Relaxed crystal structures

RuB2 (Pmmn), relaxed in r2SCAN:
{"group": "Pmmn", "origin": 2, "cell": {"a": 2.868, "b": 4.642, "c": 4.039}, "sites": [["Ru", "2a", 0.25, 0.25, 0.1534], ["B", "4e", 0.25, 0.0541, 0.6375]]}

RuB2 (P6/mmm), relaxed in r2SCAN:
{"group": "P6/mmm", "cell": {"a": 3.014, "c": 3.257}, "sites": [["Ru", "1a", 0, 0, 0], ["B", "2d", "1/3", "2/3", 0.5]]}

Ru (P63/mmc), relaxed in r2SCAN:
{"group": "P6_3/mmc", "cell": {"a": 2.704, "c": 4.261}, "sites": [["Ru", "2c", "1/3", "2/3", 0.25]]}

RuPt8 (I4/mmm), relaxed in r2SCAN:
{"group": "I4/mmm", "cell": {"a": 8.353, "c": 3.937}, "sites": [["Ru", "2a", 0, 0, 0], ["Pt", "8h", 0.3364, 0.3364, 0], ["Pt", "8i", 0.3307, 0, 0]]}

CrRu3 (P63/mmc), relaxed in PBEsol:
{"group": "P6_3/mmc", "cell": {"a": 5.325, "c": 4.189}, "sites": [["Cr", "2c", "1/3", "2/3", 0.25], ["Ru", "6h", 0.8302, 0.6604, 0.25]]}

Ru3Ir7 (C2/m), relaxed in r2SCAN:
{"group": "C2/m", "cell": {"a": 13.795, "b": 3.822, "c": 5.408, "beta": 101.27}, "sites": [["Ru", "2a", 0, 0, 0], ["Ru", "4i", 0.2019, 0, 0.5986], ["Ir", "2c", 0, 0, 0.5], ["Ir", "4i", 0.2002, 0, 0.1019], ["Ir", "4i", 0.3993, 0, 0.6999], ["Ir", "4i", 0.4007, 0, 0.2004]]}

Mg3Ru2 (P4132), relaxed in r2SCAN:
{"group": "P4_132", "cell": {"a": 6.911}, "sites": [["Mg", "12d", 0.125, 0.2059, 0.4559], ["Ru", "8c", 0.0754, 0.0754, 0.0754]]}
